Relaxed structures from a DFT study of a free-standing (110) film of 6 cation layers cut from polar orthorhombic (Pca21) Hf0.5Zr0.5O2; polar axis c, Hf and Zr in alternate planes, bare

They can include metastable forms, forms that only their symmetry keeps from distorting, and reference structures, such as a clean host or a free molecule. Many lattices were held, and may come from another functional. Learned potentials proposed many of the starting structures, and made any amorphous part.

A film (6 Hf, 24 O and 6 Zr atoms), relaxed in r2SCAN+rVV10:
36
Lattice="5.0607 0 0 0 7.2744 0 0 0 23.4" pbc="T T F"
O 2.903 0.867 7.011
O 0.061 5.279 7
O 2.501 5.368 7.163
Zr 1.251 3.668 7.417
O 0.434 1.732 7.524
Hf 1.331 7.01 7.486
O 3.078 3.283 8.281
Zr 3.764 1.418 8.738
Hf 3.803 5.23 8.726
O 5.047 6.914 9.097
O 0.525 4.059 9.197
O 2.501 6.956 9.198
O 0.006 1.806 10.587
O 3.08 4.637 10.589
O 2.526 1.897 10.664
Zr 1.238 0.078 10.909
Hf 1.279 3.542 11.066
O 0.574 5.501 11.472
O 3.106 7.052 11.924
Hf 3.809 1.738 12.331
Zr 3.768 5.2 12.489
O 5.056 3.382 12.734
O 0.55 0.642 12.809
O 2.536 3.474 12.812
O 3.055 1.219 14.2
O 5.03 5.6 14.2
O 2.516 5.641 14.301
Hf 1.273 0.051 14.672
Zr 1.233 3.864 14.661
O 0.547 1.999 15.116
O 2.968 3.548 15.871
Hf 3.86 5.546 15.913
Zr 3.781 1.611 15.979
O 5.032 7.188 16.234
O 2.592 0.001 16.4
O 0.375 4.417 16.388
